Relaxed structures: Fm-3m Cu(100) on Pa-3 MgTe2(100)

8 cells of Cu(100) on 1 of MgTe2(100), with [010] along [010]; the film is strained by −1.3% and −1.3% in the plane and +1.8% along its normal. The learned potential PET-MAD placed the film on the substrate, for up to three pairs of terminations. DFT then relaxed up to 6 Å on each side of the interface, with the rest of the substrate held and the rest of the film rigid, and the same atoms of each slab alone.

The interface (Cu56Mg14Te28), relaxed in r2SCAN+rVV10:
98
Lattice="7.0431 0 0 0 7.0431 0 0 0 50.4" pbc="T T F"
Te 6.22 2.591 7.527
Te 4.353 6.107 7.531
Mg 3.66 3.488 8.603
Mg 6.907 7.017 8.607
Te 2.725 0.717 9.058
Te 0.804 4.244 9.057
Te 6.217 0.832 11.195
Te 4.345 4.352 11.191
Mg 3.476 0.029 11.878
Mg 0.043 3.551 11.876
Te 2.724 2.724 12.716
Te 0.797 6.246 12.716
Te 6.246 2.724 14.643
Te 4.319 6.246 14.643
Mg 0 0 15.441
Mg 3.522 3.522 15.441
Te 2.724 0.797 16.238
Te 0.797 4.319 16.238
Te 6.246 0.797 18.164
Te 4.319 4.319 18.164
Mg 3.522 0 18.962
Mg 0 3.522 18.962
Te 2.724 2.724 19.76
Te 0.797 6.246 19.76
Te 6.246 2.724 21.686
Te 4.319 6.246 21.686
Mg 0 0 22.484
Mg 3.522 3.522 22.484
Te 2.724 0.797 23.281
Te 0.797 4.319 23.281
Te 6.246 0.797 25.208
Te 4.319 4.319 25.208
Mg 0.019 3.521 25.977
Mg 3.503 7.042 25.978
Te 2.753 2.737 26.852
Te 0.77 6.259 26.852
Te 6.164 2.614 28.652
Te 4.404 6.135 28.652
Mg 6.846 0.052 29.755
Mg 3.724 3.575 29.755
Te 2.653 0.845 30.047
Te 0.873 4.365 30.047
Cu 7.018 1.701 32.181
Cu 3.601 1.751 32.203
Cu 1.803 3.461 32.21
Cu 5.283 3.489 32.191
Cu 3.574 5.223 32.181
Cu 6.98 5.274 32.204
Cu 1.741 6.978 32.213
Cu 5.304 7.015 32.195
Cu 1.768 1.724 33.987
Cu 5.299 1.726 33.993
Cu 0.005 3.472 33.993
Cu 3.53 3.482 33.982
Cu 1.776 5.245 33.987
Cu 5.288 5.246 33.994
Cu 0.014 7.003 33.985
Cu 3.54 6.994 33.994
Cu 0.007 1.71 35.81
Cu 3.535 1.717 35.797
Cu 1.771 3.484 35.798
Cu 5.286 3.481 35.807
Cu 0.011 5.238 35.798
Cu 3.539 5.231 35.811
Cu 1.775 7.006 35.798
Cu 5.303 7.003 35.807
Cu 1.774 1.717 37.608
Cu 5.295 1.717 37.608
Cu 0.013 3.478 37.608
Cu 3.534 3.478 37.608
Cu 1.774 5.239 37.608
Cu 5.295 5.239 37.608
Cu 0.013 6.999 37.608
Cu 3.534 6.999 37.608
Cu 0.013 1.718 39.395
Cu 3.534 1.718 39.395
Cu 1.773 3.479 39.395
Cu 5.295 3.479 39.395
Cu 0.013 5.24 39.395
Cu 3.534 5.24 39.395
Cu 1.773 7 39.395
Cu 5.295 7 39.395
Cu 1.771 1.716 41.2
Cu 5.293 1.716 41.2
Cu 0.01 3.477 41.2
Cu 3.532 3.477 41.2
Cu 1.771 5.238 41.2
Cu 5.293 5.238 41.2
Cu 0.01 6.999 41.2
Cu 3.532 6.999 41.2
Cu 0.01 1.716 42.951
Cu 3.532 1.716 42.951
Cu 1.771 3.476 42.951
Cu 5.292 3.476 42.951
Cu 0.01 5.237 42.951
Cu 3.532 5.237 42.951
Cu 1.771 6.998 42.951
Cu 5.292 6.998 42.951

The strained slab of Fm-3m Cu(100) alone (Cu56), relaxed in r2SCAN+rVV10:
56
Lattice="7.0431 0 0 0 7.0431 0 0 0 24" pbc="T T F"
Cu 0.014 1.701 6.577
Cu 3.54 1.704 6.577
Cu 1.775 3.461 6.577
Cu 5.3 3.466 6.577
Cu 0.018 5.226 6.577
Cu 3.535 5.223 6.577
Cu 1.778 6.988 6.577
Cu 5.297 6.983 6.577
Cu 1.777 1.703 8.349
Cu 5.298 1.703 8.348
Cu 0.016 3.464 8.349
Cu 3.538 3.464 8.348
Cu 1.777 5.224 8.348
Cu 5.298 5.225 8.348
Cu 0.016 6.985 8.348
Cu 3.538 6.985 8.348
Cu 0.017 1.703 10.181
Cu 3.538 1.703 10.181
Cu 1.777 3.464 10.181
Cu 5.299 3.464 10.181
Cu 0.016 5.225 10.181
Cu 3.538 5.224 10.181
Cu 1.777 6.985 10.181
Cu 5.298 6.986 10.181
Cu 1.778 1.703 12.001
Cu 5.299 1.703 12.001
Cu 0.017 3.464 12.001
Cu 3.539 3.464 12.001
Cu 1.778 5.225 12.001
Cu 5.299 5.225 12.001
Cu 0.017 6.985 12.001
Cu 3.539 6.985 12.001
Cu 0.017 1.704 13.788
Cu 3.538 1.704 13.788
Cu 1.778 3.465 13.788
Cu 5.299 3.465 13.788
Cu 0.017 5.226 13.788
Cu 3.538 5.226 13.788
Cu 1.778 6.987 13.788
Cu 5.299 6.987 13.788
Cu 1.775 1.702 15.593
Cu 5.297 1.702 15.593
Cu 0.015 3.463 15.593
Cu 3.536 3.463 15.593
Cu 1.775 5.224 15.593
Cu 5.297 5.224 15.593
Cu 0.015 6.985 15.593
Cu 3.536 6.985 15.593
Cu 0.014 1.702 17.344
Cu 3.536 1.702 17.344
Cu 1.775 3.462 17.344
Cu 5.297 3.462 17.344
Cu 0.014 5.223 17.344
Cu 3.536 5.223 17.344
Cu 1.775 6.984 17.344
Cu 5.297 6.984 17.344
